Relaxed structures from a DFT study of a C dangling bond (backed by three Si) near the interface of SiO2 on the polar faces of 4H-SiC

They can include metastable forms and reference structures, such as a clean host or a free molecule. Learned potentials proposed many of the starting structures, and made any amorphous part.

A reaction's end (C91H10O63Si120), relaxed in r2SCAN:
284
Lattice="11.0972 0 0 -0.4268 11.089 0 -0.8096 0.6209 25.9901" pbc="T T T"
C 4.087 4.642 0.522
C 3.197 7.633 0.642
C 7.987 1.05 0.75
C 4.959 1.642 0.661
C 0.999 5.309 0.741
C 6.183 6.872 0.718
C 8.303 9.038 0.719
C 10.878 0.12 0.777
C 1.912 2.39 0.773
C 10.04 3.06 0.798
C 7.059 3.898 0.792
C 9.21 6.075 0.828
C 0.209 8.297 0.816
C 5.33 9.824 0.797
C 2.344 10.568 0.771
Si 3.652 2.906 1.248
Si 2.781 5.861 1.185
Si 5.764 5.138 1.309
Si 4.904 8.093 1.348
Si 7.059 10.33 1.285
Si 1.486 0.669 1.392
Si 6.622 2.183 1.362
Si 0.632 3.587 1.396
Si 8.764 4.326 1.404
Si -0.199 6.593 1.448
Si 7.88 7.33 1.366
Si 1.922 8.826 1.356
Si 10.01 9.508 1.391
Si 4.06 11.051 1.375
Si 9.66 1.373 1.508
C 2.777 5.852 3.141
C 6.621 2.159 3.25
C 3.646 2.906 3.177
C 5.755 5.12 3.21
C 7.902 7.327 3.249
C 4.904 8.08 3.232
C 1.931 8.814 3.246
C 7.06 10.32 3.206
C 1.495 0.677 3.273
C 9.628 1.396 3.343
C 0.645 3.617 3.276
C 8.762 4.364 3.277
C -0.195 6.58 3.302
C 10.027 9.53 3.273
C 4.061 11.044 3.255
Si 2.367 4.134 3.836
Si 4.475 6.349 3.839
Si 6.197 0.437 3.876
Si 3.211 1.187 3.871
Si 0.237 1.904 3.934
Si 8.325 2.641 3.904
Si 5.336 3.395 3.857
Si 10.472 4.852 3.906
Si 7.465 5.603 3.869
Si 1.523 7.081 3.866
Si 9.608 7.813 3.903
Si 6.618 8.579 3.852
Si 3.633 9.315 3.88
Si 0.646 10.035 3.895
Si 8.753 10.759 3.913
C 2.369 4.134 5.749
C 4.48 6.352 5.744
C 6.196 0.426 5.769
C 3.211 1.182 5.775
C 0.227 1.906 5.81
C 8.323 2.64 5.786
C 5.339 3.39 5.759
C 10.469 4.858 5.785
C 7.469 5.605 5.762
C 1.52 7.082 5.763
C 9.611 7.816 5.786
C 6.617 8.574 5.752
C 3.634 9.313 5.775
C 0.648 10.039 5.79
C 8.751 10.764 5.795
Si 1.508 0.678 6.42
Si 9.605 1.405 6.404
Si 6.612 2.147 6.395
Si 3.639 2.902 6.403
Si 0.666 3.638 6.398
Si 8.754 4.37 6.39
Si 5.756 5.12 6.378
Si 2.789 5.853 6.399
Si -0.19 6.587 6.389
Si 7.891 7.336 6.381
Si 4.911 8.076 6.388
Si 1.934 8.807 6.407
Si 10.037 9.541 6.416
Si 7.042 10.287 6.413
Si 4.063 11.035 6.407
C 1.506 0.681 8.311
C 9.604 1.403 8.277
C 6.608 2.138 8.279
C 3.64 2.897 8.303
C 0.671 3.639 8.278
C 8.758 4.369 8.268
C 5.753 5.123 8.263
C 2.786 5.853 8.299
C -0.186 6.593 8.267
C 7.889 7.343 8.258
C 4.913 8.075 8.285
C 1.933 8.808 8.298
C 10.038 9.546 8.301
C 7.041 10.291 8.305
C 4.061 11.032 8.305
Si 9.189 6.125 8.85
Si 7.901 0.929 8.936
Si 1.936 2.412 8.945
Si 10.066 3.118 8.872
Si 7.019 3.869 8.859
Si 4.06 4.62 8.938
Si 1.079 5.358 8.932
Si 6.191 6.843 8.91
Si 3.215 7.577 8.937
Si 0.224 8.312 8.923
Si 8.323 9.057 8.925
Si 5.335 9.795 8.942
Si 2.358 10.534 8.936
Si -0.638 11.277 8.929
Si 4.909 1.663 8.959
C 10.077 3.107 10.735
C 7.011 3.86 10.711
C 9.188 6.131 10.699
C 7.904 0.934 10.848
C 4.064 4.621 10.847
C 1.077 5.355 10.843
C 6.192 6.842 10.809
C 3.219 7.58 10.845
C 0.219 8.307 10.815
C 8.322 9.057 10.821
C 5.336 9.796 10.848
C 2.353 10.536 10.826
C -0.642 11.286 10.822
C 4.906 1.662 10.889
C 1.933 2.421 10.852
Si 8.758 4.367 11.13
Si 1.498 0.687 11.435
Si 5.797 5.104 11.415
Si -0.232 6.573 11.424
Si 7.907 7.311 11.416
Si 1.922 8.811 11.445
Si 10.039 9.555 11.423
Si 9.613 1.438 11.478
Si 6.632 2.176 11.475
Si 3.627 2.913 11.523
Si 0.63 3.634 11.482
Si 2.79 5.856 11.48
Si 4.927 8.072 11.489
Si 7.046 10.291 11.466
Si 4.048 11.01 11.503
C 8.764 4.351 12.855
C 1.502 0.689 13.293
C 5.84 5.092 13.297
C -0.26 6.546 13.328
C 7.926 7.283 13.314
C 1.903 8.808 13.32
C 10.042 9.571 13.294
C 6.645 2.188 13.408
C 0.59 3.638 13.437
C 2.808 5.871 13.387
C 4.944 8.067 13.433
C 7.046 10.291 13.356
C 4.045 10.992 13.425
C 9.61 1.465 13.458
C 3.608 2.932 13.487
Si 7.661 5.45 13.83
Si 8.38 2.891 13.912
Si 10.22 4.805 13.883
Si 1.446 7.085 13.926
Si 9.621 7.827 13.88
Si 0.643 10.057 13.916
Si 6.194 0.44 13.99
Si 3.189 1.159 13.99
Si 0.251 1.886 14.022
Si 5.372 3.423 13.988
Si 4.579 6.31 13.951
Si 6.687 8.539 13.995
Si 8.755 10.79 13.96
Si 2.272 4.207 14.071
Si 3.581 9.228 14.059
C 8.743 4.419 15.18
H 1.286 7.159 15.373
O 9.564 7.962 15.511
O 6.079 0.449 15.607
O 2.985 1.04 15.623
O 5.533 3.631 15.621
O 4.815 6.174 15.581
O 7.014 8.579 15.629
O 0.697 10.225 15.564
O 8.76 10.536 15.594
O 0.456 1.673 15.684
O 2.019 4.491 15.689
O 3.35 8.956 15.678
Si 8.513 9.025 16.163
Si 1.558 0.559 16.252
H 8.723 4.459 16.266
Si 5.211 4.922 16.546
H 10.419 1.761 17.117
Si 2.425 5.143 17.126
O 2.468 6.76 17.123
Si 3.105 8.256 17.137
Si 6.244 0.76 17.169
O 7.465 1.802 17.338
O 3.906 4.578 17.437
O 6.307 5.288 17.67
O 8.785 8.977 17.731
O 4.903 1.456 17.775
O 4.57 8.188 17.804
O 1.678 0.429 17.853
O 6.113 10.417 17.883
O 10.032 1.538 17.976
O 2.119 9.117 18.093
Si 8.625 2.166 18.407
O 1.525 4.593 18.354
O 8.748 3.788 18.541
O 8.977 6.496 18.722
Si 5.605 9.079 18.651
Si 8.417 8.002 18.963
Si 1.503 10.337 18.965
O 6.805 8.078 19.062
Si 4.58 2.224 19.17
O 3.018 2.614 19.304
Si 5.907 5.046 19.264
O 5.523 3.488 19.427
Si 8.726 5.091 19.506
Si 1.907 3.716 19.678
H 4.846 5.933 19.722
O 0.086 10.027 19.668
O 8.177 1.465 19.797
O 4.872 9.572 19.989
O 0.55 3.011 20.219
O 7.248 5.247 20.154
O 2.526 10.682 20.196
O 4.99 1.178 20.324
O 9.069 8.601 20.301
O 9.822 4.884 20.668
Si 4.08 10.777 20.693
Si -0.982 9.707 20.838
O 2.461 4.664 20.902
Si 8.691 1.18 21.297
Si -0.494 3.618 21.316
O 9.279 11.003 21.329
O 9.543 2.49 21.747
H 5.433 7.692 21.718
O 1.081 6.715 21.772
H 5.855 7.095 21.847
O -0.204 9.043 22.095
O 7.374 0.942 22.231
Si 1.678 5.264 22.197
O 4.55 10.666 22.242
O 0.434 4.236 22.517
Si 0.222 7.653 22.776
Si 5.648 11.529 23.087
O 9.993 6.809 23.219
O 2.559 5.527 23.53
O 5.242 1.576 23.847
O 8.861 4.471 24.114
O 1.169 7.93 24.066
O 4.134 3.71 24.239
O 9.794 2.043 24.334
O 5.11 5.995 24.34
O 3.964 8.19 24.287
O 6.71 8.254 24.31
O 8.735 10.387 24.35
O 6.187 10.66 24.325
O 0.026 11.245 24.348
O 2.645 1.594 24.382
O 2.417 10.126 24.35
Si 9.621 5.887 24.487
Si 3.706 5.186 24.628
Si 4.1 2.214 24.767
Si 5.349 7.522 24.839
Si 2.47 8.571 24.784
Si 7.344 9.682 24.857
Si 1.526 11.328 24.919
Si 9.66 11.636 24.903
Si 8.825 3.133 25.06
O 7.472 2.151 25.34
O -0.063 5.673 25.3
O 8.58 6.773 25.37
H 1.021 3.022 25.667
H 6.281 4.507 25.688
H -0.62 8.872 25.711
H 4.488 10.455 25.695

A reaction's end (C91H10O63Si120), relaxed in r2SCAN:
284
Lattice="11.0972 0 0 -0.4268 11.089 0 -0.8096 0.6209 25.9901" pbc="T T T"
C 4.072 4.63 0.505
C 4.943 1.629 0.644
C 3.182 7.621 0.626
C 7.972 1.037 0.733
C 0.983 5.297 0.725
C 6.168 6.859 0.701
C 8.288 9.025 0.702
C 10.862 0.108 0.76
C 1.897 2.377 0.756
C 10.024 3.047 0.781
C 7.044 3.885 0.776
C 9.195 6.062 0.812
C 0.194 8.285 0.8
C 5.315 9.811 0.781
C 2.329 10.556 0.755
Si 3.637 2.893 1.232
Si 2.765 5.849 1.169
Si 6.607 2.171 1.345
Si 5.749 5.126 1.293
Si 7.865 7.317 1.349
Si 4.888 8.081 1.331
Si 1.907 8.814 1.34
Si 7.044 10.318 1.269
Si 1.471 0.657 1.376
Si 0.617 3.575 1.38
Si 8.749 4.313 1.387
Si -0.214 6.581 1.432
Si 9.995 9.496 1.375
Si 4.045 11.038 1.359
Si 9.644 1.361 1.491
C 2.762 5.839 3.124
C 6.605 2.147 3.233
C 3.631 2.894 3.161
C 5.74 5.107 3.194
C 7.887 7.315 3.232
C 4.889 8.068 3.216
C 1.916 8.801 3.229
C 7.045 10.308 3.19
C 4.046 11.032 3.239
C 1.48 0.664 3.257
C 9.613 1.384 3.327
C 0.63 3.605 3.259
C 8.747 4.352 3.26
C -0.21 6.568 3.286
C 10.011 9.517 3.257
Si 5.321 3.382 3.841
Si 2.352 4.121 3.819
Si 4.46 6.337 3.822
Si 1.508 7.068 3.849
Si 6.603 8.567 3.835
Si 6.182 0.425 3.859
Si 3.196 1.174 3.855
Si 0.221 1.891 3.918
Si 8.309 2.628 3.888
Si 10.457 4.84 3.889
Si 7.449 5.59 3.853
Si 9.593 7.8 3.887
Si 3.618 9.303 3.863
Si 0.63 10.022 3.878
Si 8.737 10.747 3.896
C 5.324 3.377 5.743
C 2.354 4.122 5.733
C 7.453 5.592 5.745
C 4.465 6.34 5.728
C 1.505 7.07 5.747
C 6.601 8.562 5.736
C 6.181 0.414 5.753
C 3.195 1.169 5.759
C 0.212 1.894 5.793
C 8.308 2.628 5.769
C 10.454 4.846 5.769
C 9.596 7.804 5.77
C 3.619 9.3 5.759
C 0.633 10.026 5.774
C 8.736 10.751 5.778
Si 1.493 0.665 6.404
Si 9.59 1.392 6.387
Si 6.597 2.134 6.378
Si 3.624 2.889 6.387
Si 0.651 3.625 6.382
Si 8.739 4.358 6.374
Si 5.741 5.108 6.362
Si 2.774 5.841 6.383
Si -0.205 6.575 6.373
Si 7.876 7.324 6.364
Si 4.896 8.063 6.372
Si 1.919 8.795 6.39
Si 10.022 9.528 6.4
Si 7.026 10.274 6.396
Si 4.048 11.023 6.391
C 5.738 5.11 8.246
C -0.201 6.58 8.25
C 7.874 7.331 8.241
C 1.49 0.669 8.294
C 9.588 1.39 8.261
C 6.593 2.126 8.262
C 3.625 2.884 8.287
C 0.655 3.627 8.261
C 8.742 4.356 8.252
C 2.77 5.84 8.282
C 4.898 8.063 8.268
C 1.918 8.796 8.282
C 10.023 9.534 8.285
C 7.026 10.278 8.289
C 4.046 11.019 8.289
Si 7.004 3.857 8.843
Si 9.174 6.113 8.833
Si 7.886 0.917 8.92
Si 4.894 1.651 8.943
Si 1.921 2.4 8.928
Si 10.05 3.106 8.856
Si 4.045 4.607 8.922
Si 1.064 5.345 8.915
Si 6.175 6.83 8.893
Si 3.2 7.565 8.921
Si 0.209 8.3 8.907
Si 8.308 9.045 8.909
Si 5.32 9.783 8.926
Si 2.343 10.522 8.92
Si -0.653 11.265 8.913
C 10.062 3.095 10.718
C 6.996 3.848 10.695
C 9.172 6.119 10.683
C 7.889 0.922 10.832
C 1.918 2.409 10.836
C 4.049 4.609 10.83
C 1.062 5.343 10.827
C 6.177 6.829 10.792
C 3.203 7.567 10.828
C 0.204 8.295 10.798
C 8.307 9.045 10.805
C 5.32 9.783 10.831
C 2.338 10.524 10.809
C -0.657 11.274 10.806
C 4.891 1.65 10.873
Si 8.743 4.354 11.114
Si 1.483 0.675 11.419
Si 5.782 5.092 11.399
Si -0.247 6.561 11.408
Si 7.892 7.299 11.399
Si 1.907 8.799 11.428
Si 10.024 9.542 11.407
Si 7.031 10.279 11.45
Si 9.598 1.425 11.461
Si 6.617 2.163 11.458
Si 3.611 2.9 11.507
Si 0.614 3.621 11.465
Si 2.775 5.843 11.464
Si 4.912 8.06 11.472
Si 4.032 10.998 11.486
C 8.749 4.339 12.838
C 1.487 0.677 13.277
C 5.825 5.08 13.281
C -0.275 6.534 13.311
C 7.911 7.271 13.298
C 1.888 8.796 13.304
C 10.027 9.558 13.278
C 7.031 10.279 13.34
C 9.595 1.452 13.442
C 6.63 2.176 13.392
C 0.575 3.626 13.421
C 2.793 5.858 13.371
C 4.929 8.055 13.417
C 4.03 10.98 13.409
C 3.593 2.92 13.471
Si 7.646 5.438 13.813
Si 8.365 2.879 13.896
Si 10.205 4.793 13.867
Si 4.564 6.298 13.934
Si 1.431 7.073 13.91
Si 9.606 7.815 13.863
Si 0.628 10.045 13.899
Si 8.739 10.778 13.943
Si 6.179 0.428 13.974
Si 3.174 1.146 13.973
Si 0.236 1.874 14.005
Si 5.357 3.411 13.972
Si 6.672 8.527 13.978
Si 3.566 9.216 14.043
Si 2.257 4.194 14.054
C 8.728 4.406 15.164
H 1.27 7.147 15.357
O 9.549 7.949 15.495
O 0.682 10.213 15.547
O 6.064 0.437 15.59
O 2.969 1.028 15.606
O 5.518 3.619 15.605
O 4.8 6.162 15.565
O 6.999 8.567 15.613
O 8.744 10.524 15.577
O 0.44 1.661 15.668
O 2.004 4.479 15.673
O 3.336 8.944 15.662
Si 8.498 9.012 16.147
Si 1.543 0.547 16.235
H 8.708 4.447 16.25
Si 5.196 4.91 16.529
H 10.404 1.749 17.101
Si 2.41 5.131 17.11
O 2.454 6.747 17.107
Si 3.089 8.245 17.121
Si 6.229 0.748 17.152
O 7.45 1.791 17.322
O 3.892 4.566 17.421
O 6.293 5.276 17.653
O 8.771 8.964 17.714
O 4.888 1.441 17.759
O 4.554 8.177 17.789
O 1.236 11.506 17.837
O 6.099 10.404 17.865
O 10.017 1.526 17.959
O 2.102 9.105 18.076
O 1.51 4.582 18.338
Si 8.609 2.154 18.39
O 8.733 3.776 18.524
Si 5.591 9.067 18.634
O 8.962 6.483 18.705
Si 8.402 7.989 18.946
Si 1.488 10.325 18.948
O 6.79 8.065 19.045
Si 4.565 2.212 19.153
Si 5.893 5.034 19.247
O 3.003 2.603 19.288
O 5.509 3.475 19.408
Si 8.711 5.079 19.489
Si 1.892 3.704 19.662
H 4.831 5.92 19.706
O 0.071 10.016 19.652
O 8.161 1.453 19.781
O 4.86 9.563 19.973
O 7.233 5.235 20.137
O 0.535 2.999 20.202
O 2.512 10.669 20.178
O 4.974 1.168 20.31
O 9.055 8.588 20.284
O 9.807 4.872 20.651
Si 4.066 10.766 20.677
Si -0.997 9.695 20.821
O 2.446 4.652 20.886
Si 8.675 1.168 21.281
Si -0.509 3.605 21.3
O 9.262 10.99 21.312
O 9.529 2.478 21.73
H 5.407 7.682 21.706
O 1.065 6.703 21.755
H 5.823 7.08 21.825
O -0.219 9.031 22.079
O 7.359 0.93 22.215
Si 1.663 5.252 22.18
O 4.534 10.655 22.226
O 0.419 4.223 22.501
Si 0.206 7.641 22.759
Si 5.633 11.517 23.07
O 9.978 6.797 23.202
O 2.544 5.515 23.513
O 5.227 1.564 23.831
O 1.153 7.917 24.05
O 8.846 4.459 24.097
O 4.118 3.697 24.222
O 9.779 2.03 24.317
O 5.095 5.983 24.323
O 3.949 8.177 24.271
O 6.695 8.242 24.293
O 2.402 10.114 24.334
O 8.72 10.374 24.333
O 6.172 10.648 24.308
O 0.011 11.233 24.331
O 2.63 1.581 24.366
Si 9.605 5.875 24.471
Si 3.69 5.173 24.611
Si 4.084 2.201 24.75
Si 5.334 7.509 24.823
Si 2.454 8.558 24.767
Si 7.329 9.669 24.84
Si 1.511 11.316 24.903
Si 9.645 11.624 24.886
Si 8.81 3.12 25.044
O 7.457 2.139 25.323
O -0.078 5.661 25.284
O 8.564 6.761 25.354
H 1.006 3.01 25.651
H 6.266 4.494 25.671
H -0.635 8.86 25.695
H 4.473 10.443 25.678

A reaction's end (C91H10O63Si120), relaxed in r2SCAN:
284
Lattice="11.0972 0 0 -0.4268 11.089 0 -0.8096 0.6209 25.9901" pbc="T T T"
C 4.086 4.627 0.522
C 3.196 7.619 0.643
C 4.958 1.627 0.662
C 0.999 5.294 0.741
C 6.179 6.854 0.726
C 8.302 9.023 0.721
C 10.877 0.105 0.777
C 7.987 1.035 0.75
C 1.912 2.375 0.773
C 10.04 3.045 0.797
C 7.058 3.883 0.793
C 9.21 6.06 0.828
C 0.209 8.283 0.817
C 5.33 9.808 0.798
C 2.344 10.553 0.772
Si 3.652 2.89 1.249
Si 2.78 5.846 1.186
Si 5.763 5.121 1.313
Si 7.059 10.315 1.287
Si 1.485 0.654 1.393
Si 6.622 2.168 1.363
Si 0.632 3.572 1.396
Si 8.764 4.311 1.403
Si -0.199 6.578 1.448
Si 7.879 7.315 1.366
Si 4.902 8.079 1.351
Si 1.921 8.812 1.357
Si 10.009 9.493 1.393
Si 4.06 11.035 1.376
Si 9.659 1.358 1.508
C 2.777 5.837 3.141
C 3.646 2.892 3.178
C 5.754 5.104 3.213
C 7.903 7.312 3.25
C 4.904 8.066 3.235
C 1.931 8.799 3.246
C 7.06 10.306 3.208
C 1.495 0.662 3.274
C 9.629 1.382 3.344
C 6.621 2.144 3.251
C 0.645 3.603 3.276
C 8.762 4.35 3.277
C -0.194 6.565 3.303
C 10.027 9.515 3.274
C 4.061 11.03 3.256
Si 2.367 4.119 3.836
Si 4.475 6.335 3.84
Si 6.197 0.423 3.876
Si 3.211 1.172 3.872
Si 0.237 1.889 3.935
Si 8.325 2.626 3.905
Si 5.336 3.38 3.859
Si 10.472 4.838 3.906
Si 7.465 5.588 3.87
Si 1.524 7.066 3.866
Si 9.609 7.798 3.904
Si 6.618 8.565 3.852
Si 3.633 9.301 3.881
Si 0.646 10.02 3.895
Si 8.753 10.745 3.913
C 2.37 4.12 5.75
C 4.481 6.338 5.746
C 6.197 0.412 5.77
C 3.211 1.168 5.776
C 0.228 1.892 5.81
C 8.324 2.626 5.786
C 5.34 3.375 5.761
C 10.47 4.844 5.786
C 7.469 5.59 5.763
C 1.52 7.068 5.764
C 9.612 7.802 5.787
C 6.617 8.56 5.753
C 3.634 9.299 5.777
C 0.649 10.024 5.791
C 8.751 10.75 5.795
Si 1.509 0.664 6.421
Si 9.606 1.391 6.404
Si 6.613 2.133 6.396
Si 3.64 2.888 6.404
Si 0.667 3.624 6.399
Si 8.755 4.356 6.391
Si 5.757 5.106 6.379
Si 2.79 5.839 6.4
Si -0.189 6.573 6.39
Si 7.892 7.322 6.381
Si 4.912 8.062 6.389
Si 1.935 8.793 6.407
Si 10.038 9.527 6.417
Si 7.043 10.273 6.413
Si 4.064 11.021 6.408
C 1.507 0.668 8.311
C 9.605 1.389 8.278
C 6.609 2.125 8.28
C 3.641 2.883 8.304
C 0.672 3.626 8.278
C 8.759 4.355 8.269
C 5.754 5.109 8.264
C 2.787 5.839 8.299
C -0.185 6.579 8.267
C 7.89 7.33 8.258
C 4.914 8.061 8.285
C 1.935 8.794 8.299
C 10.039 9.533 8.302
C 7.042 10.277 8.306
C 4.062 11.018 8.306
Si 9.19 6.112 8.85
Si 7.902 0.916 8.937
Si 1.937 2.399 8.946
Si 10.067 3.105 8.873
Si 7.02 3.856 8.86
Si 4.061 4.606 8.939
Si 1.08 5.344 8.932
Si 6.192 6.829 8.911
Si 3.216 7.564 8.938
Si 0.225 8.299 8.923
Si 8.324 9.044 8.925
Si 5.336 9.782 8.942
Si 2.359 10.521 8.937
Si -0.636 11.264 8.93
Si 4.91 1.65 8.96
C 10.079 3.094 10.735
C 7.013 3.848 10.712
C 9.19 6.118 10.7
C 7.906 0.921 10.848
C 4.066 4.608 10.847
C 1.079 5.342 10.843
C 6.194 6.829 10.809
C 3.22 7.567 10.845
C 0.221 8.294 10.815
C 8.323 9.044 10.821
C 5.337 9.783 10.848
C 2.354 10.523 10.826
C -0.64 11.273 10.822
C 4.908 1.649 10.89
C 1.935 2.408 10.853
Si 8.76 4.354 11.131
Si 1.5 0.674 11.435
Si 5.799 5.091 11.416
Si -0.23 6.56 11.424
Si 7.909 7.298 11.416
Si 1.924 8.798 11.445
Si 10.041 9.542 11.423
Si 9.615 1.425 11.478
Si 6.633 2.163 11.476
Si 3.629 2.9 11.524
Si 0.631 3.621 11.482
Si 2.792 5.843 11.481
Si 4.929 8.059 11.489
Si 7.048 10.278 11.466
Si 4.049 10.997 11.503
C 8.766 4.338 12.855
C 1.504 0.677 13.293
C 5.843 5.08 13.298
C -0.258 6.533 13.328
C 7.928 7.271 13.314
C 1.905 8.796 13.321
C 10.044 9.558 13.294
C 6.647 2.176 13.411
C 0.593 3.626 13.438
C 2.81 5.858 13.388
C 4.946 8.054 13.433
C 7.048 10.279 13.355
C 4.047 10.979 13.425
C 9.612 1.452 13.458
C 3.611 2.92 13.488
Si 7.663 5.438 13.83
Si 8.383 2.878 13.913
Si 10.223 4.793 13.883
Si 1.448 7.072 13.927
Si 9.623 7.815 13.878
Si 0.645 10.045 13.916
Si 6.196 0.426 13.99
Si 3.192 1.147 13.988
Si 0.253 1.874 14.021
Si 5.375 3.412 13.992
Si 4.581 6.298 13.952
Si 6.689 8.527 13.993
Si 8.757 10.778 13.958
Si 2.275 4.195 14.072
Si 3.584 9.216 14.059
C 8.746 4.407 15.181
H 1.288 7.147 15.374
O 9.566 7.949 15.51
O 6.081 0.43 15.606
O 2.988 1.028 15.621
O 5.537 3.623 15.625
O 4.817 6.164 15.583
O 7.016 8.567 15.628
O 0.7 10.214 15.564
O 8.762 10.524 15.592
O 0.458 1.662 15.684
O 2.023 4.48 15.69
O 3.355 8.944 15.678
Si 1.562 0.548 16.249
Si 8.515 9.013 16.16
H 8.726 4.447 16.267
Si 5.214 4.914 16.55
H 10.427 1.743 17.122
Si 2.427 5.133 17.128
O 2.469 6.751 17.126
Si 3.113 8.245 17.138
Si 6.248 0.746 17.167
O 7.474 1.783 17.332
O 3.909 4.571 17.441
O 6.306 5.285 17.677
O 8.788 8.964 17.726
O 4.911 1.454 17.767
O 4.581 8.168 17.799
O 1.257 11.511 17.85
O 6.111 10.405 17.888
O 10.039 1.517 17.98
O 2.134 9.112 18.096
Si 8.629 2.147 18.404
O 1.528 4.58 18.355
O 8.751 3.769 18.533
O 8.978 6.473 18.703
Si 5.609 9.063 18.652
Si 8.427 7.981 18.953
Si 1.513 10.334 18.962
O 6.815 8.07 19.068
Si 4.589 2.216 19.166
O 3.027 2.602 19.303
Si 5.916 5.041 19.274
O 5.524 3.484 19.431
Si 8.734 5.073 19.497
Si 1.914 3.701 19.677
O 0.097 10.025 19.666
O 8.176 1.449 19.795
H 4.865 5.935 19.75
O 4.856 9.55 19.984
O 0.561 2.99 20.216
O 7.262 5.233 20.155
O 2.529 10.686 20.196
O 5.007 1.163 20.311
O 9.112 8.563 20.282
O 9.834 4.864 20.656
Si 4.084 10.769 20.687
Si -0.969 9.69 20.83
O 2.464 4.651 20.901
Si 8.691 1.162 21.295
Si -0.486 3.598 21.31
O 9.269 10.973 21.319
O 9.555 2.467 21.74
O 1.082 6.7 21.771
H 6.518 8.997 21.778
H 7.257 8.964 21.773
O -0.196 9.031 22.095
O 7.378 0.943 22.236
Si 1.679 5.248 22.195
O 4.55 10.664 22.237
O 0.436 4.219 22.513
Si 0.225 7.639 22.775
Si 5.653 11.518 23.086
O 9.995 6.797 23.219
O 2.558 5.51 23.53
O 5.245 1.559 23.854
O 8.864 4.456 24.113
O 1.171 7.914 24.066
O 4.134 3.694 24.24
O 9.793 2.026 24.332
O 5.106 5.982 24.335
O 3.966 8.177 24.289
O 6.709 8.228 24.333
O 6.186 10.638 24.319
O 0.026 11.23 24.348
O 2.645 1.579 24.383
O 2.417 10.112 24.35
O 8.735 10.368 24.351
Si 9.624 5.872 24.486
Si 3.704 5.169 24.627
Si 4.1 2.198 24.768
Si 2.471 8.557 24.785
Si 5.345 7.503 24.852
Si 7.343 9.663 24.859
Si 1.525 11.313 24.919
Si 9.659 11.619 24.903
Si 8.826 3.117 25.06
O 7.473 2.135 25.34
O -0.06 5.657 25.299
O 8.586 6.758 25.371
H 1.021 3.007 25.668
H 6.279 4.492 25.689
H -0.621 8.857 25.712
H 4.489 10.439 25.696
